Relaxed structures: Fd-3m LuIr2(111) on P63/mmc CaIn2P2(0001)

4 cells of LuIr2(111) on 7 of CaIn2P2(0001), with [1-10] along [5-4-10]; the film is strained by +1.6% and +1.6% in the plane and −1.0% along its normal. The learned potential PET-MAD placed the film on the substrate, for up to three pairs of terminations. DFT then relaxed up to 6 Å on each side of the interface, with the rest of the substrate held and the rest of the film rigid, and the same atoms of each slab alone.

The interface (21 Ca, 42 In, 48 Ir, 24 Lu and 42 P atoms), relaxed in r2SCAN+rVV10:
177
Lattice="-2.0178 10.4848 0 -8.0712 -6.9899 0 0 0 50.4" pbc="T T F"
In -8.072 -2.331 6.941
In -4.036 -2.331 6.941
In -6.054 1.164 6.941
In -2.018 1.164 6.941
In -8.072 4.659 6.941
In -4.036 4.659 6.941
In -2.018 8.154 6.941
P -8.07 -4.658 8.197
P -6.053 -1.163 8.197
P -2.017 -1.163 8.197
P -8.07 2.332 8.197
P -4.035 2.332 8.197
P -6.053 5.827 8.197
P -2.017 5.827 8.197
Ca -8.069 -6.987 9.925
Ca -6.052 -3.492 9.925
Ca -8.069 0.003 9.925
Ca -4.034 0.003 9.925
Ca -6.052 3.498 9.925
Ca -2.016 3.498 9.925
Ca -4.034 6.993 9.925
P -8.071 -2.33 11.743
P -4.036 -2.33 11.743
P -6.053 1.165 11.743
P -2.018 1.165 11.743
P -8.071 4.66 11.743
P -4.036 4.66 11.743
P -2.018 8.155 11.743
In -8.071 -4.66 12.92
In -6.053 -1.165 12.92
In -2.018 -1.165 12.92
In -8.071 2.33 12.92
In -4.036 2.33 12.92
In -6.053 5.825 12.92
In -2.018 5.825 12.92
In -8.071 -4.66 15.699
In -6.053 -1.165 15.699
In -2.018 -1.165 15.699
In -8.071 2.33 15.699
In -4.036 2.33 15.699
In -6.053 5.825 15.699
In -2.018 5.825 15.699
P -8.071 -2.33 16.876
P -4.036 -2.33 16.876
P -6.053 1.165 16.876
P -2.018 1.165 16.876
P -8.071 4.66 16.876
P -4.036 4.66 16.876
P -2.018 8.155 16.876
Ca -6.053 -3.495 18.665
Ca -8.071 0 18.665
Ca -4.036 0 18.665
Ca 0 0 18.665
Ca -6.053 3.495 18.665
Ca -2.018 3.495 18.665
Ca -4.036 6.99 18.665
P -8.071 -4.66 20.454
P -6.053 -1.165 20.454
P -2.018 -1.165 20.454
P -8.071 2.33 20.454
P -4.036 2.33 20.454
P -6.053 5.825 20.454
P -2.018 5.825 20.454
In -8.071 -2.33 21.631
In -4.036 -2.33 21.631
In -6.053 1.165 21.631
In -2.018 1.165 21.631
In -8.071 4.66 21.631
In -4.036 4.66 21.631
In -2.018 8.155 21.631
In -8.071 -2.33 24.41
In -4.036 -2.33 24.41
In -6.053 1.165 24.41
In -2.018 1.165 24.41
In -8.071 4.66 24.41
In -4.036 4.66 24.41
In -2.018 8.155 24.41
P -8.071 -4.66 25.587
P -6.053 -1.165 25.587
P -2.018 -1.165 25.587
P -8.071 2.33 25.587
P -4.036 2.33 25.587
P -6.053 5.825 25.587
P -2.018 5.825 25.587
Ca -6.069 -3.477 27.367
Ca -8.087 -0.026 27.361
Ca -4.032 0.012 27.378
Ca -10.081 3.478 27.383
Ca -6.059 3.496 27.362
Ca -1.989 3.491 27.364
Ca -4.049 6.984 27.375
P -8.07 -2.33 29.104
P -6.122 1.166 29.092
P -4.004 4.607 29.088
P -8.056 4.703 29.107
P -4.085 -2.292 29.167
P -1.956 1.182 29.181
P -2.03 8.068 29.182
In -2.018 -1.18 30.32
In -4.106 2.226 30.259
In -8.15 2.421 30.294
In -5.931 5.82 30.267
In -8.054 -4.622 30.438
In -6.084 -1.152 30.416
In -2.004 5.76 30.448
Ir -5.49 0.812 32.502
Ir -8.565 4.246 32.526
Ir -4.034 5.196 32.502
Ir -7.043 -3.645 32.733
Ir -7.523 -0.947 32.697
Ir -2.96 -0.086 32.72
Ir -1.531 4.303 32.695
Ir -4.547 7.814 32.683
Ir -2.512 9.493 32.668
Ir -8.002 1.547 32.775
Ir -3.443 2.616 32.756
Ir -6.647 6.058 32.767
Lu -6.036 3.421 33.833
Lu -4.997 -1.776 33.896
Lu -0.959 1.594 33.917
Lu -2.073 6.919 33.904
Ir -8.059 -2.417 34.729
Ir -4.104 1.076 34.698
Ir -9.032 2.886 34.697
Ir -4.981 6.265 34.694
Lu -6.044 -4.75 35.227
Lu -2.004 -1.251 35.18
Lu -7.035 0.491 35.213
Lu -3.013 4.015 35.203
Ir -4.015 -2.991 36.739
Ir -9.579 1.374 36.746
Ir -2.512 1.376 36.742
Ir -8.086 -6.459 36.768
Ir -8.626 -3.875 36.784
Ir -6.51 -2.172 36.781
Ir -9.045 -1.198 36.784
Ir -4.543 -0.415 36.766
Ir -5.078 2.247 36.785
Ir -7.535 3.164 36.78
Ir -5.513 4.826 36.778
Ir -3.474 6.61 36.77
Lu -6.047 -4.758 38.382
Lu -2.011 -1.263 38.382
Lu -7.056 0.484 38.382
Lu -3.02 3.979 38.382
Ir -5.042 -1.844 38.923
Ir -1.006 1.651 38.923
Ir -6.051 3.399 38.923
Ir -2.015 6.894 38.923
Lu -8.063 -2.43 39.332
Lu -4.028 1.065 39.332
Lu -9.072 2.812 39.332
Lu -5.037 6.307 39.332
Ir -7.531 -5.058 41.025
Ir -5.551 -3.327 41.021
Ir -3.496 -1.563 41.025
Ir -6.048 -0.661 41.031
Ir -8.54 0.184 41.025
Ir -1.516 0.168 41.021
Ir -6.56 1.916 41.021
Ir -2.012 2.834 41.031
Ir -4.505 3.679 41.025
Ir -7.057 4.581 41.031
Ir -2.524 5.41 41.021
Ir -3.021 8.076 41.031
Lu -8.058 -2.433 42.464
Lu -4.023 1.062 42.464
Lu -9.067 2.809 42.464
Lu -5.032 6.304 42.464
Ir -6.041 -4.765 43.234
Ir -2.006 -1.27 43.234
Ir -7.05 0.477 43.234
Ir -3.015 3.972 43.234
Lu -5.036 -1.856 43.515
Lu -1 1.639 43.515
Lu -6.045 3.387 43.515
Lu -2.009 6.881 43.515

The strained slab of Fd-3m LuIr2(111) alone (48 Ir and 24 Lu atoms), relaxed in r2SCAN+rVV10:
72
Lattice="-2.0178 10.4848 0 -8.0712 -6.9899 0 0 0 24" pbc="T T F"
Ir -7.029 -3.596 6.571
Ir -7.544 -0.935 6.587
Ir -2.994 -0.101 6.571
Ir -5.556 0.788 6.572
Ir -8.038 1.646 6.571
Ir -3.509 2.56 6.587
Ir -8.553 4.307 6.587
Ir -1.52 4.283 6.572
Ir -4.002 5.141 6.571
Ir -6.565 6.03 6.572
Ir -4.518 7.802 6.587
Ir -2.529 9.525 6.572
Lu -5.032 -1.835 7.733
Lu -0.997 1.66 7.733
Lu -6.041 3.407 7.733
Lu -2.006 6.902 7.733
Ir -8.061 -2.418 8.639
Ir -4.026 1.077 8.639
Ir -9.07 2.824 8.639
Ir -5.035 6.319 8.639
Lu -6.043 -4.754 9.037
Lu -2.008 -1.259 9.037
Lu -7.052 0.489 9.037
Lu -3.017 3.984 9.037
Ir -8.082 -6.477 10.671
Ir -8.577 -3.913 10.665
Ir -4.047 -2.982 10.671
Ir -6.515 -2.129 10.668
Ir -9.091 -1.234 10.671
Ir -4.541 -0.418 10.665
Ir -9.586 1.33 10.665
Ir -2.479 1.366 10.668
Ir -5.056 2.261 10.671
Ir -7.524 3.114 10.668
Ir -5.55 4.824 10.665
Ir -3.488 6.609 10.668
Lu -6.047 -4.755 12.292
Lu -2.011 -1.26 12.292
Lu -7.056 0.487 12.292
Lu -3.02 3.982 12.292
Ir -5.042 -1.841 12.833
Ir -1.006 1.654 12.833
Ir -6.051 3.401 12.833
Ir -2.015 6.896 12.833
Lu -8.064 -2.428 13.241
Lu -4.028 1.068 13.241
Lu -9.072 2.815 13.241
Lu -5.037 6.31 13.241
Ir -7.531 -5.055 14.934
Ir -5.551 -3.324 14.931
Ir -3.496 -1.56 14.934
Ir -6.048 -0.658 14.941
Ir -8.54 0.187 14.934
Ir -1.516 0.171 14.931
Ir -6.56 1.919 14.931
Ir -2.013 2.837 14.941
Ir -4.505 3.682 14.934
Ir -7.057 4.584 14.941
Ir -2.525 5.413 14.931
Ir -3.021 8.079 14.941
Lu -8.058 -2.43 16.374
Lu -4.023 1.065 16.374
Lu -9.067 2.812 16.374
Lu -5.032 6.307 16.374
Ir -6.042 -4.763 17.143
Ir -2.006 -1.268 17.143
Ir -7.05 0.48 17.143
Ir -3.015 3.975 17.143
Lu -5.036 -1.853 17.425
Lu -1 1.642 17.425
Lu -6.045 3.389 17.425
Lu -2.009 6.884 17.425

The interface (21 Ca, 42 In, 48 Ir, 24 Lu and 42 P atoms), relaxed in r2SCAN+rVV10:
177
Lattice="-2.0178 10.4848 0 -8.0712 -6.9899 0 0 0 50.4" pbc="T T F"
In -8.072 -2.331 6.9
In -4.036 -2.331 6.9
In -6.054 1.164 6.9
In -2.018 1.164 6.9
In -8.072 4.659 6.9
In -4.036 4.659 6.9
In -2.018 8.154 6.9
P -8.07 -4.658 8.157
P -6.053 -1.163 8.157
P -2.017 -1.163 8.157
P -8.07 2.332 8.157
P -4.035 2.332 8.157
P -6.053 5.827 8.157
P -2.017 5.827 8.157
Ca -8.069 -6.987 9.885
Ca -6.052 -3.492 9.885
Ca -8.069 0.003 9.885
Ca -4.034 0.003 9.885
Ca -6.052 3.498 9.885
Ca -2.016 3.498 9.885
Ca -4.034 6.993 9.885
P -8.071 -2.33 11.702
P -4.036 -2.33 11.702
P -6.053 1.165 11.702
P -2.018 1.165 11.702
P -8.071 4.66 11.702
P -4.036 4.66 11.702
P -2.018 8.155 11.702
In -8.071 -4.66 12.879
In -6.053 -1.165 12.879
In -2.018 -1.165 12.879
In -8.071 2.33 12.879
In -4.036 2.33 12.879
In -6.053 5.825 12.879
In -2.018 5.825 12.879
In -8.071 -4.66 15.659
In -6.053 -1.165 15.659
In -2.018 -1.165 15.659
In -8.071 2.33 15.659
In -4.036 2.33 15.659
In -6.053 5.825 15.659
In -2.018 5.825 15.659
P -8.071 -2.33 16.835
P -4.036 -2.33 16.835
P -6.053 1.165 16.835
P -2.018 1.165 16.835
P -8.071 4.66 16.835
P -4.036 4.66 16.835
P -2.018 8.155 16.835
Ca -6.053 -3.495 18.624
Ca -8.071 0 18.624
Ca -4.036 0 18.624
Ca 0 0 18.624
Ca -6.053 3.495 18.624
Ca -2.018 3.495 18.624
Ca -4.036 6.99 18.624
P -8.071 -4.66 20.413
P -6.053 -1.165 20.413
P -2.018 -1.165 20.413
P -8.071 2.33 20.413
P -4.036 2.33 20.413
P -6.053 5.825 20.413
P -2.018 5.825 20.413
In -8.071 -2.33 21.59
In -4.036 -2.33 21.59
In -6.053 1.165 21.59
In -2.018 1.165 21.59
In -8.071 4.66 21.59
In -4.036 4.66 21.59
In -2.018 8.155 21.59
In -8.071 -2.33 24.37
In -4.036 -2.33 24.37
In -6.053 1.165 24.37
In -2.018 1.165 24.37
In -8.071 4.66 24.37
In -4.036 4.66 24.37
In -2.018 8.155 24.37
P -8.071 -4.66 25.546
P -6.053 -1.165 25.546
P -2.018 -1.165 25.546
P -8.071 2.33 25.546
P -4.036 2.33 25.546
P -6.053 5.825 25.546
P -2.018 5.825 25.546
Ca -6.054 3.498 27.187
Ca -6.091 -3.506 27.316
Ca -8.043 -0.024 27.309
Ca -2.021 3.529 27.339
Ca -4.002 0.034 27.368
Ca -10.074 3.458 27.365
Ca -4.076 7.014 27.367
P -5.957 1.39 29.038
P -7.923 4.505 29.034
P -4.286 4.657 29.037
P -1.892 1.217 29.131
P -4.164 -2.234 29.152
P -2 8.021 29.178
P -8.09 -2.357 29.297
In -2.018 -1.104 30.43
In -7.38 0.008 30.525
In -6.369 -4.08 30.577
In -2.4 4.272 30.599
In -4.023 1.283 30.661
In -9.048 2.96 30.677
In -5.053 6.448 30.672
Lu -6.051 3.559 31.235
Lu -4.963 -1.653 31.7
Lu -1.034 1.793 31.666
Lu -2.039 7.183 31.746
Ir -3.535 2.764 32.831
Ir -7.994 1.872 32.889
Ir -6.554 6.153 32.872
Ir -4.517 7.984 32.948
Ir -3.009 0.081 32.968
Ir -5.606 0.983 33.023
Ir -8.557 4.547 32.978
Ir -3.949 5.304 33.011
Ir -2.546 9.743 32.971
Ir -7.002 -3.368 33.097
Ir -7.572 -0.748 33.064
Ir -1.484 4.444 33.108
Lu -6.028 3.611 34.523
Lu -5.022 -1.651 34.716
Lu -1.003 1.867 34.696
Lu -1.977 7.114 34.735
Ir -3.991 1.338 35.009
Ir -9.033 3.013 35.013
Ir -5.066 6.519 35.008
Ir -8.029 -2.197 35.098
Lu -6.028 -4.573 35.616
Lu -1.995 -1.038 35.629
Lu -7.002 0.727 35.624
Lu -3.023 4.215 35.619
Ir -8.041 -6.28 37.176
Ir -8.548 -3.661 37.177
Ir -4.005 -2.786 37.176
Ir -6.531 -1.917 37.178
Ir -9.05 -1.038 37.176
Ir -4.513 -0.166 37.177
Ir -9.557 1.581 37.177
Ir -2.495 1.578 37.178
Ir -5.014 2.457 37.176
Ir -7.54 3.326 37.178
Ir -5.522 5.076 37.177
Ir -3.504 6.821 37.178
Lu -6.02 -4.539 38.809
Lu -1.984 -1.044 38.809
Lu -7.029 0.704 38.809
Lu -2.993 4.199 38.809
Ir -5.017 -1.622 39.304
Ir -0.982 1.873 39.304
Ir -6.026 3.62 39.304
Ir -1.99 7.115 39.304
Lu -8.037 -2.209 39.807
Lu -4.001 1.286 39.807
Lu -9.046 3.033 39.807
Lu -5.01 6.528 39.807
Ir -7.527 -4.821 41.414
Ir -5.507 -3.094 41.408
Ir -3.491 -1.326 41.414
Ir -6.026 -0.461 41.425
Ir -8.535 0.422 41.414
Ir -1.472 0.401 41.408
Ir -6.516 2.148 41.408
Ir -1.99 3.034 41.425
Ir -4.5 3.916 41.414
Ir -7.035 4.781 41.425
Ir -2.481 5.643 41.408
Ir -2.999 8.276 41.425
Lu -8.034 -2.205 42.979
Lu -3.998 1.29 42.979
Lu -9.043 3.038 42.979
Lu -5.007 6.532 42.979
Ir -6.014 -4.537 43.48
Ir -1.978 -1.042 43.48
Ir -7.023 0.706 43.48
Ir -2.987 4.201 43.48

The strained slab of Fd-3m LuIr2(111) alone (48 Ir and 24 Lu atoms), relaxed in r2SCAN+rVV10:
72
Lattice="-2.0178 10.4848 0 -8.0712 -6.9899 0 0 0 25.6" pbc="T T F"
Lu -5.014 -1.586 6.92
Lu -0.977 1.909 6.921
Lu -6.022 3.657 6.921
Lu -1.987 7.151 6.921
Ir -7.019 -3.379 8.21
Ir -7.519 -0.709 8.214
Ir -2.988 0.113 8.21
Ir -5.56 1.036 8.211
Ir -8.031 1.862 8.21
Ir -3.482 2.784 8.213
Ir -8.528 4.533 8.214
Ir -1.521 4.527 8.211
Ir -3.992 5.356 8.211
Ir -6.566 6.275 8.21
Ir -4.491 8.027 8.214
Ir -2.533 9.772 8.21
Lu -5.02 -1.604 9.932
Lu -0.985 1.891 9.932
Lu -6.029 3.639 9.932
Lu -1.993 7.134 9.932
Ir -8.048 -2.194 10.269
Ir -4.012 1.301 10.269
Ir -9.059 3.048 10.269
Ir -5.023 6.544 10.269
Lu -6.026 -4.51 10.833
Lu -1.991 -1.015 10.832
Lu -7.035 0.733 10.833
Lu -2.999 4.227 10.833
Ir -8.044 -6.262 12.413
Ir -8.552 -3.643 12.414
Ir -4.009 -2.767 12.413
Ir -6.534 -1.898 12.414
Ir -9.053 -1.019 12.413
Ir -4.516 -0.148 12.414
Ir -9.561 1.6 12.414
Ir -2.498 1.597 12.414
Ir -5.018 2.475 12.413
Ir -7.543 3.344 12.414
Ir -5.525 5.095 12.414
Ir -3.507 6.839 12.414
Lu -6.024 -4.52 14.045
Lu -1.988 -1.025 14.045
Lu -7.032 0.722 14.045
Lu -2.997 4.217 14.045
Ir -5.021 -1.603 14.54
Ir -0.985 1.891 14.54
Ir -6.03 3.639 14.54
Ir -1.994 7.134 14.54
Lu -8.04 -2.191 15.043
Lu -4.005 1.304 15.043
Lu -9.049 3.052 15.043
Lu -5.013 6.547 15.043
Ir -5.511 -3.075 16.645
Ir -1.475 0.42 16.645
Ir -6.52 2.167 16.645
Ir -2.484 5.662 16.645
Ir -7.53 -4.802 16.65
Ir -3.494 -1.307 16.65
Ir -6.03 -0.442 16.662
Ir -8.539 0.44 16.65
Ir -1.994 3.053 16.662
Ir -4.503 3.935 16.65
Ir -7.038 4.8 16.662
Ir -3.003 8.295 16.662
Lu -8.037 -2.186 18.216
Lu -4.002 1.309 18.216
Lu -9.046 3.056 18.216
Lu -5.011 6.551 18.216
Ir -6.017 -4.518 18.717
Ir -1.982 -1.023 18.717
Ir -7.026 0.724 18.717
Ir -2.99 4.219 18.717

The interface (21 Ca, 42 In, 48 Ir, 24 Lu and 42 P atoms), relaxed in r2SCAN+rVV10:
177
Lattice="-2.0178 10.4848 0 -8.0712 -6.9899 0 0 0 50.4" pbc="T T F"
In -8.072 -2.331 6.996
In -4.036 -2.331 6.996
In -6.054 1.164 6.996
In -2.018 1.164 6.996
In -8.072 4.659 6.996
In -4.036 4.659 6.996
In -2.018 8.154 6.996
P -8.07 -4.658 8.252
P -6.053 -1.163 8.252
P -2.017 -1.163 8.252
P -8.07 2.332 8.252
P -4.035 2.332 8.252
P -6.053 5.827 8.252
P -2.017 5.827 8.252
Ca -8.069 -6.987 9.98
Ca -6.052 -3.492 9.98
Ca -8.069 0.003 9.98
Ca -4.034 0.003 9.98
Ca -6.052 3.498 9.98
Ca -2.016 3.498 9.98
Ca -4.034 6.993 9.98
P -8.071 -2.33 11.798
P -4.036 -2.33 11.798
P -6.053 1.165 11.798
P -2.018 1.165 11.798
P -8.071 4.66 11.798
P -4.036 4.66 11.798
P -2.018 8.155 11.798
In -8.071 -4.66 12.974
In -6.053 -1.165 12.974
In -2.018 -1.165 12.974
In -8.071 2.33 12.974
In -4.036 2.33 12.974
In -6.053 5.825 12.974
In -2.018 5.825 12.974
In -8.071 -4.66 15.754
In -6.053 -1.165 15.754
In -2.018 -1.165 15.754
In -8.071 2.33 15.754
In -4.036 2.33 15.754
In -6.053 5.825 15.754
In -2.018 5.825 15.754
P -8.071 -2.33 16.931
P -4.036 -2.33 16.931
P -6.053 1.165 16.931
P -2.018 1.165 16.931
P -8.071 4.66 16.931
P -4.036 4.66 16.931
P -2.018 8.155 16.931
Ca -6.053 -3.495 18.72
Ca -8.071 0 18.72
Ca -4.036 0 18.72
Ca 0 0 18.72
Ca -6.053 3.495 18.72
Ca -2.018 3.495 18.72
Ca -4.036 6.99 18.72
P -8.071 -4.66 20.509
P -6.053 -1.165 20.509
P -2.018 -1.165 20.509
P -8.071 2.33 20.509
P -4.036 2.33 20.509
P -6.053 5.825 20.509
P -2.018 5.825 20.509
In -8.071 -2.33 21.686
In -4.036 -2.33 21.686
In -6.053 1.165 21.686
In -2.018 1.165 21.686
In -8.071 4.66 21.686
In -4.036 4.66 21.686
In -2.018 8.155 21.686
In -8.071 -2.33 24.465
In -4.036 -2.33 24.465
In -6.053 1.165 24.465
In -2.018 1.165 24.465
In -8.071 4.66 24.465
In -4.036 4.66 24.465
In -2.018 8.155 24.465
P -8.071 -4.66 25.642
P -6.053 -1.165 25.642
P -2.018 -1.165 25.642
P -8.071 2.33 25.642
P -4.036 2.33 25.642
P -6.053 5.825 25.642
P -2.018 5.825 25.642
Ca -4.037 6.987 27.312
Ca -8.101 -0.019 27.392
Ca -4.005 -0.02 27.391
Ca -6.05 3.528 27.391
Ca -6.057 -3.525 27.513
Ca -0.024 0.014 27.514
Ca -1.988 3.505 27.512
P -6.052 1.165 29.009
P -3.944 -2.475 29.093
P -3.956 4.805 29.089
P -2.189 8.138 29.092
P -2.251 1.306 29.447
P -8.073 4.38 29.449
P -7.83 -2.197 29.452
In -8.068 -4.663 30.41
In -5.407 -0.891 30.437
In -8.159 1.642 30.426
In -4.586 2.746 30.436
In -2.114 -1.097 30.506
In -6.058 5.703 30.502
In -1.911 5.869 30.51
Lu -7.368 -1.89 32.477
Lu -2.75 1.54 32.484
Lu -8.03 3.825 32.48
Lu -4.037 6.992 32.62
Ir -3.937 -1.129 32.745
Ir -9.081 0.494 32.742
Ir -5.135 4.148 32.741
Ir -8.068 -4.666 32.986
Lu -6.045 1.151 33.391
Lu -5.044 -3.96 33.691
Lu -0.888 -0.651 33.686
Lu -2.127 4.59 33.682
Ir -5.558 -1.395 34.895
Ir -8.49 2.031 34.879
Ir -4.089 2.845 34.866
Ir -3.043 -2.321 35.018
Ir -8.11 -0.583 35.004
Ir -3.487 0.244 35.023
Ir -6.529 3.837 35.02
Ir -4.524 5.504 35.012
Ir -2.489 7.289 35.005
Ir -7.059 -5.803 35.128
Ir -7.582 -3.208 35.117
Ir -1.487 2.031 35.128
Lu -6.045 1.168 36.675
Lu -5.032 -4.064 36.795
Lu -1.003 -0.587 36.793
Lu -2.021 4.672 36.792
Ir -6.987 -1.656 37.101
Ir -3.14 1.785 37.097
Ir -8.03 3.379 37.1
Ir -4.036 6.999 37.115
Lu -8.068 -4.658 37.688
Lu -4.032 -1.163 37.688
Lu -9.076 0.584 37.688
Lu -5.041 4.079 37.688
Ir -6.059 -2.907 39.285
Ir -8.551 -2.037 39.293
Ir -6.548 -0.301 39.284
Ir -2.023 0.588 39.285
Ir -4.516 1.458 39.293
Ir -7.068 2.336 39.285
Ir -9.56 3.206 39.293
Ir -2.512 3.194 39.284
Ir -7.557 4.941 39.284
Ir -3.032 5.831 39.285
Ir -5.525 6.701 39.293
Ir -3.521 8.436 39.284
Lu -8.064 -4.665 40.924
Lu -4.029 -1.171 40.924
Lu -9.073 0.577 40.924
Lu -5.038 4.072 40.924
Ir -5.037 -4.071 41.351
Ir -1.001 -0.576 41.351
Ir -6.046 1.172 41.351
Ir -2.01 4.667 41.351
Lu -7.055 -1.757 42.225
Lu -3.02 1.738 42.225
Lu -8.064 3.486 42.225
Lu -4.029 6.981 42.225
Ir -6.579 -4.389 43.403
Ir -4.516 -2.595 43.406
Ir -2.543 -0.894 43.403
Ir -5.018 -0.035 43.406
Ir -7.588 0.853 43.403
Ir -0.481 0.9 43.406
Ir -5.525 2.647 43.406
Ir -0.982 3.46 43.406
Ir -3.552 4.348 43.403
Ir -6.027 5.207 43.406
Ir -1.49 6.142 43.406
Ir -1.991 8.702 43.406

The strained slab of Fd-3m LuIr2(111) alone (48 Ir and 24 Lu atoms), relaxed in r2SCAN+rVV10:
72
Lattice="-2.0178 10.4848 0 -8.0712 -6.9899 0 0 0 24" pbc="T T F"
Lu -7.059 -1.752 6.568
Lu -3.023 1.743 6.568
Lu -8.068 3.49 6.568
Lu -4.032 6.985 6.568
Ir -8.069 -4.671 6.867
Ir -4.034 -1.176 6.867
Ir -9.078 0.571 6.867
Ir -5.043 4.066 6.867
Lu -5.043 -4.088 7.657
Lu -1.008 -0.593 7.657
Lu -6.052 1.154 7.657
Lu -2.016 4.649 7.657
Ir -7.564 -3.226 9.04
Ir -3.529 0.269 9.04
Ir -8.573 2.017 9.04
Ir -4.538 5.512 9.04
Ir -7.083 -5.813 9.052
Ir -3.047 -2.318 9.052
Ir -5.517 -1.456 9.053
Ir -8.092 -0.571 9.052
Ir -1.481 2.039 9.053
Ir -4.056 2.924 9.052
Ir -6.526 3.787 9.053
Ir -2.49 7.282 9.053
Lu -5.039 -4.081 10.792
Lu -1.004 -0.586 10.792
Lu -6.048 1.162 10.792
Lu -2.013 4.657 10.792
Ir -7.059 -1.751 11.128
Ir -3.024 1.744 11.128
Ir -8.068 3.491 11.128
Ir -4.033 6.986 11.128
Lu -8.068 -4.666 11.71
Lu -4.032 -1.171 11.71
Lu -9.077 0.576 11.71
Lu -5.041 4.071 11.71
Ir -6.059 -2.915 13.308
Ir -8.551 -2.045 13.315
Ir -6.548 -0.309 13.306
Ir -2.023 0.58 13.308
Ir -4.516 1.45 13.315
Ir -7.068 2.328 13.308
Ir -9.56 3.198 13.315
Ir -2.513 3.186 13.306
Ir -7.557 4.933 13.306
Ir -3.032 5.823 13.308
Ir -5.525 6.693 13.315
Ir -3.521 8.428 13.306
Lu -8.065 -4.674 14.946
Lu -4.029 -1.179 14.946
Lu -9.073 0.569 14.946
Lu -5.038 4.064 14.946
Ir -5.037 -4.079 15.373
Ir -1.001 -0.584 15.373
Ir -6.046 1.164 15.373
Ir -2.01 4.659 15.373
Lu -7.055 -1.765 16.248
Lu -3.02 1.73 16.248
Lu -8.064 3.478 16.248
Lu -4.029 6.973 16.248
Ir -6.579 -4.397 17.425
Ir -4.516 -2.603 17.429
Ir -2.543 -0.902 17.425
Ir -5.018 -0.043 17.429
Ir -7.588 0.845 17.425
Ir -0.481 0.892 17.429
Ir -5.525 2.639 17.429
Ir -0.983 3.452 17.429
Ir -3.552 4.34 17.425
Ir -6.027 5.199 17.429
Ir -1.49 6.134 17.429
Ir -1.991 8.694 17.429
